Relaxed structures from a DFT study of an adlayer of CH3O on Al-terminated γ-TiAl(110)

They can include metastable forms and reference structures, such as a clean host or a free molecule. Learned potentials proposed many of the starting structures, and made any amorphous part.

A slab (Al48CH3OTi36), relaxed in rev-vdW-DF2 with the first 48 atoms held:
89
Lattice="12.1905 0 0 -4.0635 11.2331 0 0 0 27.5" pbc="T T F"
Al 0 1.404 6
Al 4.064 1.404 6
Al 8.127 1.404 6
Al 0 4.212 6
Al 4.064 4.212 6
Al 8.127 4.212 6
Al 0 7.021 6
Al 4.064 7.021 6
Al 8.127 7.021 6
Al 0 9.829 6
Al 4.064 9.829 6
Al 8.127 9.829 6
Ti 2.032 0 7.404
Ti 6.095 0 7.404
Ti 10.159 0 7.404
Ti 2.032 2.808 7.404
Ti 6.095 2.808 7.404
Ti 10.159 2.808 7.404
Ti -2.032 5.617 7.404
Ti 2.032 5.617 7.404
Ti 6.095 5.617 7.404
Ti -2.032 8.425 7.404
Ti 2.032 8.425 7.404
Ti 6.095 8.425 7.404
Al 0 1.404 8.808
Al 4.064 1.404 8.808
Al 8.127 1.404 8.808
Al 0 4.212 8.808
Al 4.064 4.212 8.808
Al 8.127 4.212 8.808
Al 0 7.021 8.808
Al 4.064 7.021 8.808
Al 8.127 7.021 8.808
Al 0 9.829 8.808
Al 4.064 9.829 8.808
Al 8.127 9.829 8.808
Ti 2.032 0 10.212
Ti 6.095 0 10.212
Ti 10.159 0 10.212
Ti 2.032 2.808 10.212
Ti 6.095 2.808 10.212
Ti 10.159 2.808 10.212
Ti -2.032 5.617 10.212
Ti 2.032 5.617 10.212
Ti 6.095 5.617 10.212
Ti -2.032 8.425 10.212
Ti 2.032 8.425 10.212
Ti 6.095 8.425 10.212
Al 0 1.412 11.645
Al 4.066 1.398 11.634
Al 8.126 1.404 11.632
Al 0.006 4.22 11.641
Al 4.07 4.209 11.627
Al 8.117 4.205 11.622
Al 0.003 7.013 11.642
Al 4.07 7.022 11.626
Al 8.117 7.029 11.623
Al 0 9.819 11.644
Al 4.066 9.831 11.631
Al 8.124 9.834 11.635
Ti 6.102 0.005 13.045
Ti 10.148 -0.001 13.047
Ti 2.042 2.794 13.042
Ti 6.094 2.806 13.044
Ti 2.084 5.616 12.989
Ti 10.095 5.617 12.973
Ti 2.043 8.433 13.04
Ti 6.094 8.427 13.044
Ti -2.032 11.229 13.048
Ti 10.149 2.805 13.051
Ti 6.104 5.616 13.052
Ti -2.044 8.432 13.054
Al 0.007 1.387 14.372
Al 4.069 1.402 14.368
Al 8.123 1.404 14.367
Al -0.024 4.143 14.401
Al 4.054 4.211 14.365
Al 8.137 4.211 14.365
Al 4.053 7.02 14.362
Al 8.135 7.023 14.368
Al -0.025 7.09 14.401
Al 0.009 9.843 14.372
Al 4.065 9.829 14.367
Al 8.118 9.832 14.367
O 0.214 5.616 15.562
C 0.896 5.617 16.84
H 1.525 4.718 16.915
H 1.537 6.508 16.909
H 0.148 5.625 17.645

A slab (Al48CH3OTi36), relaxed in rev-vdW-DF2 with the first 48 atoms held:
89
Lattice="12.1905 0 0 -4.0635 11.2331 0 0 0 27.5" pbc="T T F"
Al 0 1.404 6
Al 4.064 1.404 6
Al 8.127 1.404 6
Al 0 4.212 6
Al 4.064 4.212 6
Al 8.127 4.212 6
Al 0 7.021 6
Al 4.064 7.021 6
Al 8.127 7.021 6
Al 0 9.829 6
Al 4.064 9.829 6
Al 8.127 9.829 6
Ti 2.032 0 7.404
Ti 6.095 0 7.404
Ti 10.159 0 7.404
Ti 2.032 2.808 7.404
Ti 6.095 2.808 7.404
Ti 10.159 2.808 7.404
Ti -2.032 5.617 7.404
Ti 2.032 5.617 7.404
Ti 6.095 5.617 7.404
Ti -2.032 8.425 7.404
Ti 2.032 8.425 7.404
Ti 6.095 8.425 7.404
Al 0 1.404 8.808
Al 4.064 1.404 8.808
Al 8.127 1.404 8.808
Al 0 4.212 8.808
Al 4.064 4.212 8.808
Al 8.127 4.212 8.808
Al 0 7.021 8.808
Al 4.064 7.021 8.808
Al 8.127 7.021 8.808
Al 0 9.829 8.808
Al 4.064 9.829 8.808
Al 8.127 9.829 8.808
Ti 2.032 0 10.212
Ti 6.095 0 10.212
Ti 10.159 0 10.212
Ti 2.032 2.808 10.212
Ti 6.095 2.808 10.212
Ti 10.159 2.808 10.212
Ti -2.032 5.617 10.212
Ti 2.032 5.617 10.212
Ti 6.095 5.617 10.212
Ti -2.032 8.425 10.212
Ti 2.032 8.425 10.212
Ti 6.095 8.425 10.212
Al -0.001 1.411 11.64
Al 4.074 1.396 11.624
Al 8.119 1.4 11.624
Al -0.004 4.206 11.639
Al 4.073 4.219 11.623
Al 8.12 4.217 11.625
Al 0 7.013 11.644
Al 4.065 7.021 11.633
Al 8.125 7.026 11.635
Al 0.003 9.824 11.636
Al 4.062 9.826 11.632
Al 8.127 9.838 11.644
Ti 2.095 2.807 12.972
Ti 10.104 2.808 12.976
Ti 6.097 5.618 13.045
Ti 10.152 5.628 13.044
Ti -2.031 8.428 13.048
Ti 2.041 8.426 13.048
Ti 6.089 8.419 13.047
Ti 2.034 11.23 13.045
Ti 6.088 11.226 13.042
Ti 6.089 2.808 13.053
Ti 2.038 5.619 13.051
Ti -2.024 11.226 13.054
Al 0.019 1.343 14.407
Al 4.054 1.402 14.368
Al 8.14 1.405 14.362
Al 4.052 4.213 14.365
Al 8.141 4.212 14.365
Al 0.016 4.271 14.407
Al -0.005 7.035 14.374
Al 4.067 7.019 14.367
Al 8.123 7.022 14.368
Al 0.008 9.826 14.368
Al 4.062 9.828 14.367
Al 8.122 9.815 14.374
O -0.136 2.808 15.597
H 10.305 2.611 16.732
C -0.812 2.805 16.878
H -0.675 3.783 17.357
H -0.372 2.021 17.51

A slab (Al48CH3OTi36), relaxed in rev-vdW-DF2 with the first 48 atoms held:
89
Lattice="12.1905 0 0 -4.0635 11.2331 0 0 0 27.5" pbc="T T F"
Al 0 1.404 6
Al 4.064 1.404 6
Al 8.127 1.404 6
Al 0 4.212 6
Al 4.064 4.212 6
Al 8.127 4.212 6
Al 0 7.021 6
Al 4.064 7.021 6
Al 8.127 7.021 6
Al 0 9.829 6
Al 4.064 9.829 6
Al 8.127 9.829 6
Ti 2.032 0 7.404
Ti 6.095 0 7.404
Ti 10.159 0 7.404
Ti 2.032 2.808 7.404
Ti 6.095 2.808 7.404
Ti 10.159 2.808 7.404
Ti -2.032 5.617 7.404
Ti 2.032 5.617 7.404
Ti 6.095 5.617 7.404
Ti -2.032 8.425 7.404
Ti 2.032 8.425 7.404
Ti 6.095 8.425 7.404
Al 0 1.404 8.808
Al 4.064 1.404 8.808
Al 8.127 1.404 8.808
Al 0 4.212 8.808
Al 4.064 4.212 8.808
Al 8.127 4.212 8.808
Al 0 7.021 8.808
Al 4.064 7.021 8.808
Al 8.127 7.021 8.808
Al 0 9.829 8.808
Al 4.064 9.829 8.808
Al 8.127 9.829 8.808
Ti 2.032 0 10.212
Ti 6.095 0 10.212
Ti 10.159 0 10.212
Ti 2.032 2.808 10.212
Ti 6.095 2.808 10.212
Ti 10.159 2.808 10.212
Ti -2.032 5.617 10.212
Ti 2.032 5.617 10.212
Ti 6.095 5.617 10.212
Ti -2.032 8.425 10.212
Ti 2.032 8.425 10.212
Ti 6.095 8.425 10.212
Al 0.006 1.412 11.641
Al 4.07 1.402 11.627
Al 8.117 1.397 11.622
Al 0.003 4.205 11.642
Al 4.07 4.214 11.626
Al 8.117 4.221 11.623
Al 0 7.011 11.644
Al 4.066 7.024 11.631
Al 8.124 7.026 11.635
Al 0.003 9.823 11.634
Al 4.062 9.829 11.632
Al 8.127 9.837 11.645
Ti 2.084 2.808 12.99
Ti 10.095 2.809 12.973
Ti 2.043 5.625 13.039
Ti 6.094 5.62 13.043
Ti -2.032 8.42 13.048
Ti 2.039 8.43 13.045
Ti 6.085 8.425 13.047
Ti -2.022 11.22 13.042
Ti 2.03 11.232 13.043
Ti 6.105 2.809 13.051
Ti 10.147 5.625 13.054
Ti 6.086 11.231 13.051
Al -0.024 1.336 14.403
Al 4.053 1.403 14.365
Al 8.136 1.404 14.365
Al 4.054 4.213 14.362
Al 8.134 4.215 14.368
Al -0.026 4.282 14.402
Al 0.009 7.035 14.372
Al 4.065 7.022 14.367
Al 8.118 7.024 14.367
Al 0.005 9.827 14.367
Al 4.059 9.83 14.367
Al 8.135 9.813 14.373
O 0.226 2.809 15.561
C 0.928 2.812 16.828
H 1.508 1.882 16.923
H 1.618 3.668 16.859
H 0.195 2.886 17.643

A slab (Al48CH3OTi36), relaxed in rev-vdW-DF2 with the first 48 atoms held:
89
Lattice="12.1905 0 0 -4.0635 11.2331 0 0 0 27.5" pbc="T T F"
Al 0 1.404 6
Al 4.064 1.404 6
Al 8.127 1.404 6
Al 0 4.212 6
Al 4.064 4.212 6
Al 8.127 4.212 6
Al 0 7.021 6
Al 4.064 7.021 6
Al 8.127 7.021 6
Al 0 9.829 6
Al 4.064 9.829 6
Al 8.127 9.829 6
Ti 2.032 0 7.404
Ti 6.095 0 7.404
Ti 10.159 0 7.404
Ti 2.032 2.808 7.404
Ti 6.095 2.808 7.404
Ti 10.159 2.808 7.404
Ti -2.032 5.617 7.404
Ti 2.032 5.617 7.404
Ti 6.095 5.617 7.404
Ti -2.032 8.425 7.404
Ti 2.032 8.425 7.404
Ti 6.095 8.425 7.404
Al 0 1.404 8.808
Al 4.064 1.404 8.808
Al 8.127 1.404 8.808
Al 0 4.212 8.808
Al 4.064 4.212 8.808
Al 8.127 4.212 8.808
Al 0 7.021 8.808
Al 4.064 7.021 8.808
Al 8.127 7.021 8.808
Al 0 9.829 8.808
Al 4.064 9.829 8.808
Al 8.127 9.829 8.808
Ti 2.032 0 10.212
Ti 6.095 0 10.212
Ti 10.159 0 10.212
Ti 2.032 2.808 10.212
Ti 6.095 2.808 10.212
Ti 10.159 2.808 10.212
Ti -2.032 5.617 10.212
Ti 2.032 5.617 10.212
Ti 6.095 5.617 10.212
Ti -2.032 8.425 10.212
Ti 2.032 8.425 10.212
Ti 6.095 8.425 10.212
Al 4.066 1.407 11.643
Al 8.114 1.376 11.605
Al 8.103 4.213 11.598
Al 4.064 7.011 11.646
Al 8.129 7.049 11.605
Al -0.002 9.817 11.64
Al 4.062 9.802 11.629
Al 8.148 9.868 11.63
Al 0.016 1.437 11.658
Al 0.001 4.211 11.669
Al 4.083 4.215 11.659
Al 0.002 6.995 11.654
Ti 10.146 0.017 13.033
Ti 6.126 2.765 13.017
Ti 10.028 2.795 13.002
Ti 10.044 5.626 12.998
Ti 6.138 5.662 13.022
Ti -2.046 8.45 13.041
Ti 6.156 8.469 13.007
Ti 2.051 11.166 13.009
Ti 2.057 0.075 13.086
Ti 2.017 8.338 13.085
Ti 2.093 2.874 13.204
Ti 2.065 5.555 13.2
Al -0.293 4.205 14.327
Al 4.079 9.805 14.346
Al 4.206 1.352 14.376
Al 8.093 1.361 14.356
Al -0.048 1.464 14.359
Al 8.09 4.212 14.356
Al -0.074 6.972 14.368
Al 4.202 7.07 14.365
Al 8.12 7.062 14.359
Al 0.007 9.802 14.364
Al 8.136 9.886 14.363
Al 4.49 4.218 14.493
O 2.645 4.223 14.842
C 2.318 4.223 16.247
H 1.221 4.197 16.366
H 2.753 3.327 16.719
H 2.71 5.145 16.708

A slab (Al48CH3OTi36), relaxed in rev-vdW-DF2 with the first 48 atoms held:
89
Lattice="12.1905 0 0 -4.0635 11.2331 0 0 0 27.5" pbc="T T F"
Al 0 1.404 6
Al 4.064 1.404 6
Al 8.127 1.404 6
Al 0 4.212 6
Al 4.064 4.212 6
Al 8.127 4.212 6
Al 0 7.021 6
Al 4.064 7.021 6
Al 8.127 7.021 6
Al 0 9.829 6
Al 4.064 9.829 6
Al 8.127 9.829 6
Ti 2.032 0 7.404
Ti 6.095 0 7.404
Ti 10.159 0 7.404
Ti 2.032 2.808 7.404
Ti 6.095 2.808 7.404
Ti 10.159 2.808 7.404
Ti -2.032 5.617 7.404
Ti 2.032 5.617 7.404
Ti 6.095 5.617 7.404
Ti -2.032 8.425 7.404
Ti 2.032 8.425 7.404
Ti 6.095 8.425 7.404
Al 0 1.404 8.808
Al 4.064 1.404 8.808
Al 8.127 1.404 8.808
Al 0 4.212 8.808
Al 4.064 4.212 8.808
Al 8.127 4.212 8.808
Al 0 7.021 8.808
Al 4.064 7.021 8.808
Al 8.127 7.021 8.808
Al 0 9.829 8.808
Al 4.064 9.829 8.808
Al 8.127 9.829 8.808
Ti 2.032 0 10.212
Ti 6.095 0 10.212
Ti 10.159 0 10.212
Ti 2.032 2.808 10.212
Ti 6.095 2.808 10.212
Ti 10.159 2.808 10.212
Ti -2.032 5.617 10.212
Ti 2.032 5.617 10.212
Ti 6.095 5.617 10.212
Ti -2.032 8.425 10.212
Ti 2.032 8.425 10.212
Ti 6.095 8.425 10.212
Al 0.002 1.407 11.632
Al 4.06 1.409 11.636
Al 8.127 1.395 11.644
Al -0.001 4.212 11.633
Al 4.064 4.22 11.644
Al 8.129 4.207 11.635
Al -0.01 7.013 11.623
Al 4.068 7.027 11.639
Al 8.134 7.016 11.625
Al -0.01 9.837 11.623
Al 4.065 9.822 11.64
Al 8.135 9.832 11.624
Ti 2.03 0.003 13.045
Ti 10.167 0.006 13.042
Ti 2.023 2.807 13.048
Ti 6.095 2.804 13.048
Ti 10.165 2.814 13.046
Ti 6.102 5.605 13.044
Ti 10.157 5.615 13.045
Ti 1.968 8.426 12.972
Ti 6.15 8.425 12.976
Ti 6.087 0.007 13.054
Ti 2.026 5.614 13.051
Ti -2.026 8.425 13.053
Al 0.001 1.405 14.367
Al 4.056 1.406 14.367
Al 8.132 1.417 14.374
Al -0.004 4.213 14.367
Al 4.069 4.197 14.374
Al 8.131 4.211 14.368
Al 0.011 7.02 14.365
Al 4.046 6.961 14.408
Al 8.114 7.02 14.365
Al 0.009 9.831 14.368
Al 8.114 9.828 14.362
Al 4.043 9.89 14.408
O 4.2 8.425 15.596
H 5.947 8.635 16.734
C 4.875 8.428 16.878
H 4.75 7.445 17.352
H 4.425 9.202 17.515

A slab (Al48C4H12O4Ti36), relaxed in rev-vdW-DF2 with the first 48 atoms held:
104
Lattice="12.1905 0 0 -4.0635 11.2331 0 0 0 27.5" pbc="T T F"
Al 0 1.404 6
Al 4.064 1.404 6
Al 8.127 1.404 6
Al 0 4.212 6
Al 4.064 4.212 6
Al 8.127 4.212 6
Al 0 7.021 6
Al 4.064 7.021 6
Al 8.127 7.021 6
Al 0 9.829 6
Al 4.064 9.829 6
Al 8.127 9.829 6
Ti 2.032 0 7.404
Ti 6.095 0 7.404
Ti 10.159 0 7.404
Ti 2.032 2.808 7.404
Ti 6.095 2.808 7.404
Ti 10.159 2.808 7.404
Ti -2.032 5.617 7.404
Ti 2.032 5.617 7.404
Ti 6.095 5.617 7.404
Ti -2.032 8.425 7.404
Ti 2.032 8.425 7.404
Ti 6.095 8.425 7.404
Al 0 1.404 8.808
Al 4.064 1.404 8.808
Al 8.127 1.404 8.808
Al 0 4.212 8.808
Al 4.064 4.212 8.808
Al 8.127 4.212 8.808
Al 0 7.021 8.808
Al 4.064 7.021 8.808
Al 8.127 7.021 8.808
Al 0 9.829 8.808
Al 4.064 9.829 8.808
Al 8.127 9.829 8.808
Ti 2.032 0 10.212
Ti 6.095 0 10.212
Ti 10.159 0 10.212
Ti 2.032 2.808 10.212
Ti 6.095 2.808 10.212
Ti 10.159 2.808 10.212
Ti -2.032 5.617 10.212
Ti 2.032 5.617 10.212
Ti 6.095 5.617 10.212
Ti -2.032 8.425 10.212
Ti 2.032 8.425 10.212
Ti 6.095 8.425 10.212
Al -0.016 1.36 11.619
Al 4.088 1.463 11.641
Al -0.03 4.183 11.567
Al 8.128 7.008 11.648
Al -0.006 7.051 11.553
Al 8.128 9.785 11.644
Al 0.019 9.885 11.591
Al 8.133 1.404 11.655
Al 4.077 4.243 11.67
Al 8.142 4.216 11.668
Al 4.07 7.001 11.665
Al 4.066 9.803 11.655
Ti -1.966 5.639 12.904
Ti -1.935 8.465 12.914
Ti 2.069 0.057 12.989
Ti 10.179 2.743 13.029
Ti 1.926 2.834 12.989
Ti 1.817 5.625 12.975
Ti 1.925 8.454 13.007
Ti 6.096 0.075 13.076
Ti 6.127 11.11 13.057
Ti 6.149 2.91 13.181
Ti 6.124 8.294 13.171
Ti 6.208 5.603 13.318
Al -0.003 1.382 14.345
Al 4.014 1.505 14.341
Al -0.073 4.198 14.332
Al 3.797 4.281 14.295
Al 3.79 6.969 14.288
Al -0.062 7.057 14.33
Al -0.029 9.9 14.33
Al 8.267 1.321 14.377
Al 4.026 9.756 14.352
Al 8.267 9.917 14.413
Al 8.697 4.152 14.664
Al 8.756 7.047 14.798
O 6.825 4.16 14.89
O 6.869 7.061 14.857
O 8.737 8.659 15.788
O 8.909 5.567 15.98
C 6.39 3.91 16.245
C 6.343 7.23 16.201
H 5.322 4.168 16.339
H 5.385 6.693 16.279
H 6.184 8.299 16.398
H 6.519 2.84 16.474
H -1.386 5.834 16.841
H 6.978 4.527 16.941
H 7.052 6.81 16.93
H -1.658 8.554 16.858
C -2.655 9.019 16.927
H -2.525 10.111 16.96
C 9.797 5.464 17.104
H 9.883 4.412 17.412
H 9.028 8.684 17.846
H 9.399 6.056 17.943

A slab (Al48C4H12O4Ti36), relaxed in rev-vdW-DF2 with the first 48 atoms held:
104
Lattice="12.1905 0 0 -4.0635 11.2331 0 0 0 27.5" pbc="T T F"
Al 0 1.404 6
Al 4.064 1.404 6
Al 8.127 1.404 6
Al 0 4.212 6
Al 4.064 4.212 6
Al 8.127 4.212 6
Al 0 7.021 6
Al 4.064 7.021 6
Al 8.127 7.021 6
Al 0 9.829 6
Al 4.064 9.829 6
Al 8.127 9.829 6
Ti 2.032 0 7.404
Ti 6.095 0 7.404
Ti 10.159 0 7.404
Ti 2.032 2.808 7.404
Ti 6.095 2.808 7.404
Ti 10.159 2.808 7.404
Ti -2.032 5.617 7.404
Ti 2.032 5.617 7.404
Ti 6.095 5.617 7.404
Ti -2.032 8.425 7.404
Ti 2.032 8.425 7.404
Ti 6.095 8.425 7.404
Al 0 1.404 8.808
Al 4.064 1.404 8.808
Al 8.127 1.404 8.808
Al 0 4.212 8.808
Al 4.064 4.212 8.808
Al 8.127 4.212 8.808
Al 0 7.021 8.808
Al 4.064 7.021 8.808
Al 8.127 7.021 8.808
Al 0 9.829 8.808
Al 4.064 9.829 8.808
Al 8.127 9.829 8.808
Ti 2.032 0 10.212
Ti 6.095 0 10.212
Ti 10.159 0 10.212
Ti 2.032 2.808 10.212
Ti 6.095 2.808 10.212
Ti 10.159 2.808 10.212
Ti -2.032 5.617 10.212
Ti 2.032 5.617 10.212
Ti 6.095 5.617 10.212
Ti -2.032 8.425 10.212
Ti 2.032 8.425 10.212
Ti 6.095 8.425 10.212
Al 4.038 1.348 11.639
Al 8.128 1.452 11.59
Al 4.057 4.168 11.605
Al 8.119 4.255 11.638
Al 4.086 6.991 11.567
Al 4.079 9.855 11.553
Al -0.002 1.401 11.664
Al 0.001 4.232 11.669
Al -0.003 7.035 11.673
Al 8.116 7.039 11.665
Al -0.018 9.793 11.664
Al 8.127 9.833 11.651
Ti 10.079 0.073 12.924
Ti 6.033 8.464 12.902
Ti 6.047 2.757 12.977
Ti 2.158 5.592 13.01
Ti 6.047 5.582 13.02
Ti 2.246 8.413 12.974
Ti 2.127 11.212 12.986
Ti 2.057 2.744 13.089
Ti 10.115 2.942 13.054
Ti 10.113 5.734 13.187
Ti -2.068 11.118 13.167
Ti -2.145 8.414 13.321
Al 4.111 1.302 14.344
Al 8.129 1.445 14.316
Al 4.136 7.01 14.334
Al 0.276 7.063 14.3
Al 0.265 9.75 14.286
Al 4.13 9.863 14.324
Al -0.113 1.558 14.423
Al 4.093 4.148 14.353
Al 7.959 4.18 14.361
Al 0.048 4.297 14.361
Al 7.55 6.983 14.661
Al 7.505 9.867 14.791
O 9.425 6.98 14.89
O -2.803 9.886 14.858
O 11.57 0.262 15.757
O 7.348 8.396 15.984
C -2.333 6.734 16.247
C -2.282 10.064 16.202
H -1.265 6.992 16.34
H -1.321 9.533 16.286
H -2.128 11.134 16.395
H 9.727 5.665 16.477
H 5.447 8.614 16.845
H 9.816 0.059 16.881
C 10.77 0.611 16.899
H 10.543 1.688 16.878
H 9.269 7.353 16.94
H -2.99 9.642 16.931
C 6.468 8.292 17.114
H 6.425 7.246 17.453
H 11.326 0.369 17.819
H 6.846 8.922 17.934

A slab (Al48C4H12O4Ti36), relaxed in rev-vdW-DF2 with the first 48 atoms held:
104
Lattice="12.1905 0 0 -4.0635 11.2331 0 0 0 27.5" pbc="T T F"
Al 0 1.404 6
Al 4.064 1.404 6
Al 8.127 1.404 6
Al 0 4.212 6
Al 4.064 4.212 6
Al 8.127 4.212 6
Al 0 7.021 6
Al 4.064 7.021 6
Al 8.127 7.021 6
Al 0 9.829 6
Al 4.064 9.829 6
Al 8.127 9.829 6
Ti 2.032 0 7.404
Ti 6.095 0 7.404
Ti 10.159 0 7.404
Ti 2.032 2.808 7.404
Ti 6.095 2.808 7.404
Ti 10.159 2.808 7.404
Ti -2.032 5.617 7.404
Ti 2.032 5.617 7.404
Ti 6.095 5.617 7.404
Ti -2.032 8.425 7.404
Ti 2.032 8.425 7.404
Ti 6.095 8.425 7.404
Al 0 1.404 8.808
Al 4.064 1.404 8.808
Al 8.127 1.404 8.808
Al 0 4.212 8.808
Al 4.064 4.212 8.808
Al 8.127 4.212 8.808
Al 0 7.021 8.808
Al 4.064 7.021 8.808
Al 8.127 7.021 8.808
Al 0 9.829 8.808
Al 4.064 9.829 8.808
Al 8.127 9.829 8.808
Ti 2.032 0 10.212
Ti 6.095 0 10.212
Ti 10.159 0 10.212
Ti 2.032 2.808 10.212
Ti 6.095 2.808 10.212
Ti 10.159 2.808 10.212
Ti -2.032 5.617 10.212
Ti 2.032 5.617 10.212
Ti 6.095 5.617 10.212
Ti -2.032 8.425 10.212
Ti 2.032 8.425 10.212
Ti 6.095 8.425 10.212
Al 4.059 1.371 11.639
Al 8.129 1.432 11.586
Al 4.051 4.178 11.618
Al 8.126 4.248 11.629
Al 4.063 6.99 11.588
Al 8.123 7.044 11.648
Al 4.073 9.833 11.571
Al 8.119 9.835 11.646
Al 0.002 1.389 11.651
Al 0.004 4.216 11.651
Al -0.001 7.036 11.659
Al 0.004 9.822 11.65
Ti 10.097 0.021 12.943
Ti 6.025 8.41 12.93
Ti 6.216 0.011 13
Ti 2.058 2.746 13.02
Ti 6.099 2.788 13.034
Ti 10.116 2.864 12.963
Ti 2.055 5.605 13.033
Ti 6.046 5.575 13.005
Ti 2.162 8.415 13
Ti -2.039 5.701 13.095
Ti -2.073 11.157 13.145
Ti -2.076 8.486 13.156
Al 8.179 1.438 14.338
Al 4.102 6.989 14.338
Al 0.291 9.828 14.286
Al 4.121 9.829 14.336
Al 4.088 1.348 14.353
Al 4.049 4.166 14.357
Al 8.126 4.215 14.359
Al -0.025 4.325 14.415
Al 7.99 6.929 14.433
Al 0.063 7.084 14.363
Al -0.177 1.476 14.539
Al 7.626 9.786 14.747
O -2.68 9.831 14.801
O 0.088 2.939 15.713
O 11.636 0.105 15.828
O 7.612 8.222 15.816
H -1.169 9.433 16.191
C -2.167 9.897 16.158
H -2.1 10.948 16.47
H 1.845 3.449 16.724
H 5.738 8.151 16.75
H -2.828 9.325 16.826
C 0.872 2.97 16.924
H 5.796 10.954 16.866
C 10.779 0.32 16.965
H 10.495 1.381 17.023
C 6.798 7.929 16.963
H 6.889 6.862 17.213
H 1.045 1.943 17.276
H 0.325 3.537 17.692
H 7.139 8.534 17.819
H 11.315 0.031 17.884

A slab (Al48C4H12O4Ti36), relaxed in rev-vdW-DF2 with the first 48 atoms held:
104
Lattice="12.1905 0 0 -4.0635 11.2331 0 0 0 27.5" pbc="T T F"
Al 0 1.404 6
Al 4.064 1.404 6
Al 8.127 1.404 6
Al 0 4.212 6
Al 4.064 4.212 6
Al 8.127 4.212 6
Al 0 7.021 6
Al 4.064 7.021 6
Al 8.127 7.021 6
Al 0 9.829 6
Al 4.064 9.829 6
Al 8.127 9.829 6
Ti 2.032 0 7.404
Ti 6.095 0 7.404
Ti 10.159 0 7.404
Ti 2.032 2.808 7.404
Ti 6.095 2.808 7.404
Ti 10.159 2.808 7.404
Ti -2.032 5.617 7.404
Ti 2.032 5.617 7.404
Ti 6.095 5.617 7.404
Ti -2.032 8.425 7.404
Ti 2.032 8.425 7.404
Ti 6.095 8.425 7.404
Al 0 1.404 8.808
Al 4.064 1.404 8.808
Al 8.127 1.404 8.808
Al 0 4.212 8.808
Al 4.064 4.212 8.808
Al 8.127 4.212 8.808
Al 0 7.021 8.808
Al 4.064 7.021 8.808
Al 8.127 7.021 8.808
Al 0 9.829 8.808
Al 4.064 9.829 8.808
Al 8.127 9.829 8.808
Ti 2.032 0 10.212
Ti 6.095 0 10.212
Ti 10.159 0 10.212
Ti 2.032 2.808 10.212
Ti 6.095 2.808 10.212
Ti 10.159 2.808 10.212
Ti -2.032 5.617 10.212
Ti 2.032 5.617 10.212
Ti 6.095 5.617 10.212
Ti -2.032 8.425 10.212
Ti 2.032 8.425 10.212
Ti 6.095 8.425 10.212
Al 4.055 1.37 11.648
Al 8.135 1.439 11.59
Al 4.052 4.177 11.621
Al 8.123 4.241 11.625
Al 4.066 6.989 11.586
Al 8.114 7.048 11.628
Al 4.075 9.833 11.57
Al 8.116 9.841 11.64
Al -0.006 1.398 11.662
Al 0.007 4.221 11.659
Al 0.005 7.035 11.658
Al 0.004 9.819 11.659
Ti 10.085 0.024 12.939
Ti 6.035 8.415 12.926
Ti 6.228 0.02 12.999
Ti 6.096 2.788 13.025
Ti 10.14 2.87 13.02
Ti 2.089 5.599 12.992
Ti 6.068 5.578 13.013
Ti 10.099 5.707 13.02
Ti 2.161 8.42 12.994
Ti 2.022 2.734 13.087
Ti -2.092 8.5 13.145
Ti -2.081 11.165 13.156
Al 8.169 1.438 14.335
Al 4.094 6.991 14.332
Al 0.296 9.84 14.294
Al 4.123 9.826 14.336
Al 4.111 1.346 14.351
Al -0.118 1.487 14.445
Al -0.048 4.203 14.408
Al 4.052 4.17 14.355
Al 8.122 4.223 14.356
Al 8.004 6.949 14.444
Al 0.024 7.13 14.389
Al 7.618 9.809 14.749
O -2.689 9.861 14.805
O 0.301 5.66 15.573
O 11.624 0.156 15.778
O 7.608 8.248 15.822
H -1.16 9.55 16.197
C -2.186 9.952 16.163
H -2.183 11.005 16.48
H 5.725 8.152 16.736
C 1.056 5.646 16.803
H 1.732 6.515 16.825
H -2.813 9.339 16.826
C 10.806 0.422 16.93
H 10.488 1.476 16.925
H 1.66 4.727 16.851
H 5.84 11.023 16.91
C 6.788 7.966 16.969
H 6.906 6.91 17.251
H 0.361 5.686 17.655
H 11.387 0.215 17.844
H 7.101 8.605 17.81
